Relaxed surfaces of Ba2La2O5 (P21/c)

Miller indices refer to the conventional cell with roughly a = 7.3 Å, b = 7.2 Å, c = 7.1 Å, beta = 118.0°. A slab's termination, or an adsorbate's site, needn't be the most stable one. Unless it was free, the lattice is the bulk crystal's, which may come from another functional.

A (001) slab (16 Ba, 16 La and 40 O atoms), relaxed in r2SCAN:
72
Lattice="7.2952 0 0 0 14.3265 0 0 0 28.3173" pbc="T T F"
O 1.694 3.284 8.318
O 6.53 6.476 8.583
O 6.26 12.985 8.628
Ba 4.29 11.37 9.066
La 1.202 1.239 9.167
Ba 3.905 4.056 9.173
La 0.881 8.139 9.229
O 2.422 13.387 9.256
La 0.378 4.741 9.55
O 2.313 6.256 9.527
O 6.579 9.876 9.845
La 0.547 12.092 9.828
Ba 4.926 0.391 9.887
O 6.487 2.599 9.859
Ba 4.697 7.549 9.943
O 2.666 9.481 10.048
O 2.818 1.932 10.59
O 0.05 0.018 11.161
O 0.008 7.363 11.284
O 4.55 5.165 11.453
O 4.578 12.298 11.451
O 0.661 4.459 12.048
O 0.699 11.625 12.221
La 6.861 2.292 12.296
La 6.801 9.479 12.317
Ba 2.468 13.956 12.319
Ba 2.364 6.667 12.357
Ba 3.168 10.379 12.694
Ba 3.193 3.191 12.857
La 6.145 5.837 12.903
O 4.857 8.031 12.946
La 6.137 13.018 12.934
O 4.954 0.854 12.974
O 1.195 1.632 13.727
O 1.221 8.858 13.701
O 5.677 3.591 14.132
O 5.595 10.735 14.186
O 2.755 5.469 14.616
O 2.781 12.695 14.59
O 6.317 13.472 15.343
La 5.134 1.309 15.384
O 6.415 6.295 15.371
La 5.127 8.489 15.414
Ba 0.783 11.136 15.46
Ba 0.808 3.948 15.623
Ba 1.508 0.371 15.998
La 4.471 4.848 16
Ba 1.612 7.659 15.96
La 4.411 12.034 16.021
O 3.277 2.702 16.096
O 3.315 9.867 16.269
O 6.693 2.029 16.866
O 6.722 9.162 16.864
O 3.968 6.963 17.033
O 3.926 14.308 17.157
O 1.158 12.394 17.728
O 1.31 4.845 18.269
Ba 6.575 6.778 18.374
Ba 6.346 13.935 18.43
La 3.429 2.235 18.49
O 4.693 4.451 18.472
O 4.784 11.728 18.459
O 1.663 8.071 18.791
La 3.598 9.585 18.767
O 1.554 0.939 19.061
La 3.095 6.187 19.088
Ba 0.071 10.271 19.144
La 2.774 13.087 19.151
Ba 6.981 2.957 19.251
O 5.011 1.342 19.689
O 4.741 7.85 19.734
O 2.282 11.042 19.999

A (001) slab (8 Ba, 8 La and 20 O atoms), relaxed in r2SCAN with the first 15 atoms held:
36
Lattice="7.1632 0 0 0 7.2952 0 0 0 27.8506" pbc="T T F"
O 2.725 0.687 12.196
Ba 0.379 2.449 12.314
La 4.906 6.825 12.281
Ba 3.961 3.187 12.873
La 1.324 6.106 12.906
O 6.306 4.949 12.992
O 5.606 1.153 13.692
O 3.582 5.636 14.159
O 1.557 2.823 14.625
O 0.857 6.322 15.325
Ba 3.203 0.79 15.444
La 5.839 5.165 15.411
Ba 6.784 1.527 16.003
La 2.258 4.447 16.036
O 4.439 3.29 16.122
O 3.918 1.781 8.379
O 1.377 6.075 8.644
Ba 3.011 4.071 9.135
La 5.888 1.22 9.238
O 0.834 2.413 9.441
La 2.351 0.507 9.589
Ba 6.752 4.896 9.829
O 4.53 6.532 9.957
O 5.256 2.759 10.785
O 7.092 7.234 11.279
O 2.056 4.466 11.626
O 5.127 6.662 17.044
O 0.092 3.89 17.246
O 2.287 1.36 18.528
La 4.79 3.48 18.478
Ba 0.363 6.507 18.46
O 2.649 4.698 18.678
O 6.161 1.616 19.042
La 0.916 3.061 19.247
Ba 4.156 7.022 19.281
O 6.13 4.802 19.71

A (10-2) slab (12 Ba, 12 La and 30 O atoms), relaxed in r2SCAN:
54
Lattice="7.1632 0 0 0 12.8925 0 0 0 26.555" pbc="T T F"
Ba 1.013 2.805 7.846
Ba 3.173 8.938 8.072
O 3.799 6.512 8.307
O 6.686 1.059 8.809
O 2.677 1.541 9.154
O 1.162 7.984 9.155
O 2.894 11.276 9.284
La 4.563 0.032 9.423
O 0.605 4.608 9.385
La 5.831 6.493 9.376
O 5.035 8.529 9.985
La 2.259 6.218 10.078
La 1.113 12.823 10.091
O 6.195 11.794 10.828
O 4.448 5.179 10.924
Ba 0.184 9.201 11.24
Ba 3.191 2.858 11.536
O 3.698 0.194 11.625
Ba 6.76 3.785 11.637
O 6.977 6.548 11.646
Ba 3.812 10.092 11.581
O 0.79 1.213 12.075
O 2.611 7.639 12.133
La 5.824 0.208 12.893
La 4.791 6.685 12.853
O 1.796 4.224 13.148
O 1.544 10.757 13.236
O 5.125 2.341 13.319
O 5.378 8.873 13.407
La 1.21 6.413 13.702
La 2.243 12.889 13.662
O 6.193 5.458 14.422
O 4.372 11.884 14.48
O 0.116 0.011 14.93
O 3.395 6.549 14.909
Ba 3.178 9.312 14.918
Ba 0.231 3.006 14.974
Ba 6.772 10.24 15.019
Ba 3.765 3.896 15.315
O 0.866 7.919 15.631
O 2.613 1.303 15.727
La 4.695 0.274 16.464
La 5.841 6.879 16.477
O 1.453 4.569 16.57
La 0.981 0.172 17.132
La 2.25 6.604 17.179
O 4.187 8.49 17.17
O 6.475 1.821 17.271
O 4.744 5.113 17.4
O 6.258 11.556 17.401
O 3.104 12.038 17.746
O 0.217 6.585 18.248
Ba 6.755 4.159 18.483
Ba 4.595 10.293 18.709

A (100) slab (8 Ba, 8 La and 20 O atoms), relaxed in r2SCAN:
36
Lattice="7.0842 0 0 0 7.1632 0 0 0 27.7765" pbc="T T F"
Ba 0.065 0.129 8.096
Ba 3.607 3.452 8.096
O 5.127 1.513 8.607
O 1.585 2.068 8.607
O 6.227 4.547 9.55
O 2.685 6.197 9.55
O 7.064 0.078 10.611
La 2.269 1.255 10.602
La 5.811 2.326 10.602
O 3.522 3.503 10.611
La 1.248 4.873 10.789
La 4.79 5.872 10.789
O 4.328 0.898 11.925
O 0.786 2.684 11.925
O 5.382 5.055 12.84
O 1.84 5.689 12.84
Ba 7.054 0.347 13.443
Ba 3.512 3.235 13.443
Ba 0.155 3.928 14.334
Ba 3.697 6.816 14.334
O 1.826 1.474 14.936
O 5.368 2.108 14.936
O 2.881 4.48 15.851
O 6.423 6.265 15.851
La 5.96 1.291 16.988
La 2.418 2.291 16.988
O 0.144 3.66 17.165
La 4.94 4.837 17.174
La 1.398 5.908 17.174
O 3.686 7.085 17.165
O 0.982 0.966 18.227
O 4.524 2.616 18.227
O 2.081 5.095 19.17
O 5.624 5.65 19.17
Ba 0.06 3.711 19.68
Ba 3.602 7.034 19.68

A (10-1) slab (8 Ba, 8 La and 20 O atoms), relaxed in r2SCAN:
36
Lattice="7.1632 0 0 0 7.4149 0 0 0 27.7924" pbc="T T F"
Ba 3.053 4.21 8.185
La 1.35 0.964 8.501
O 2.134 6.354 8.899
O 3.409 1.856 9.348
O 0.88 3.147 9.362
O 6.579 0.525 9.473
O 4.857 4.606 9.742
La 5.809 2.622 10.299
Ba 4.067 6.896 10.663
Ba 0.374 5.834 10.896
La 2.244 2.696 11.413
O 1.638 0.572 11.888
O 4.466 2.119 12.289
O 7.132 3.485 12.319
O 2.715 4.858 12.448
O 5.641 6.335 12.87
La 4.891 4.277 13.418
Ba 6.791 1.106 13.692
Ba 3.209 0.237 14.101
La 1.309 4.48 14.374
O 2.06 2.422 14.922
O 6.297 3.899 15.344
O 3.55 5.272 15.473
O 0.885 6.638 15.503
O 5.219 0.77 15.904
La 5.826 6.061 16.38
Ba 3.956 2.923 16.897
Ba 0.485 1.862 17.13
La 2.227 6.135 17.493
O 1.275 4.151 18.051
O 2.997 0.817 18.319
O 4.462 5.61 18.43
O 6.99 6.901 18.444
O 5.715 2.403 18.893
La 4.932 0.379 19.292
Ba 6.635 4.547 19.608

A (30-2) slab (20 Ba, 20 La and 50 O atoms), relaxed in r2SCAN:
90
Lattice="7.1632 0 0 0 19.3391 0 0 0 26.7573" pbc="T T F"
La 1.445 8.752 8.063
La 2.136 18.422 8.063
O 2.831 1.296 8.486
O 0.75 10.966 8.486
O 5.571 3.129 8.575
Ba 6.866 5.277 8.617
O 5.174 12.799 8.575
Ba 3.878 14.946 8.617
O 0.188 0.014 8.869
O 2.073 6.724 8.93
O 3.393 9.683 8.869
O 1.509 16.393 8.93
Ba 3.292 4.251 8.982
Ba 0.29 13.921 8.982
O 6.592 8.329 9.052
O 4.153 17.998 9.052
La 5.077 1.032 9.229
La 5.668 10.702 9.229
La 1.324 1.583 10.327
La 2.258 11.253 10.327
O 5.147 5.51 10.424
O 5.598 15.179 10.424
O 0.843 4.049 10.593
Ba 4.037 7.804 10.619
O 2.739 13.718 10.593
Ba 6.708 17.473 10.619
O 3.521 2.772 11.095
O 0.06 12.442 11.095
O 6.226 1.366 11.384
Ba 0.47 7.177 11.385
O 4.518 11.036 11.384
Ba 3.112 16.846 11.385
O 1.628 9.445 11.56
O 1.954 19.115 11.56
La 5.775 3.703 11.708
La 4.97 13.372 11.708
La 2.21 4.206 12.675
La 1.372 13.875 12.675
O 5.658 8.143 12.865
O 5.087 17.812 12.865
O 2.742 6.579 12.993
O 0.84 16.249 12.993
Ba 3.927 0.85 13.078
Ba 6.818 10.52 13.078
O 0 5.281 13.379
O 3.582 14.951 13.379
Ba 0.345 0.043 13.679
Ba 3.237 9.712 13.679
O 4.421 3.983 13.765
O 6.324 13.653 13.765
O 1.506 2.42 13.892
O 2.076 12.089 13.892
La 4.953 6.357 14.083
La 5.791 16.026 14.083
La 1.389 6.86 15.049
La 2.193 16.529 15.049
O 5.535 1.117 15.198
O 5.21 10.787 15.198
Ba 6.694 3.386 15.372
O 0.937 9.196 15.374
Ba 4.051 13.055 15.372
O 2.645 18.866 15.374
O 3.642 7.79 15.663
O 7.103 17.459 15.663
Ba 3.126 2.759 16.138
Ba 0.455 12.428 16.138
O 6.321 6.514 16.164
O 4.424 16.183 16.164
O 2.016 5.053 16.334
O 1.565 14.722 16.334
La 5.839 8.979 16.43
La 4.905 18.649 16.43
La 2.086 9.53 17.528
La 1.495 19.199 17.528
O 0.571 2.234 17.705
O 3.01 11.903 17.705
O 5.09 3.839 17.828
Ba 3.871 6.311 17.775
O 5.655 13.508 17.828
Ba 6.874 15.981 17.775
O 3.77 0.879 17.888
O 6.975 10.549 17.888
Ba 0.297 5.285 18.141
Ba 3.285 14.955 18.141
O 1.593 7.433 18.182
O 1.989 17.102 18.182
O 4.332 9.266 18.271
O 6.413 18.936 18.271
La 5.718 1.81 18.694
La 5.027 11.48 18.694
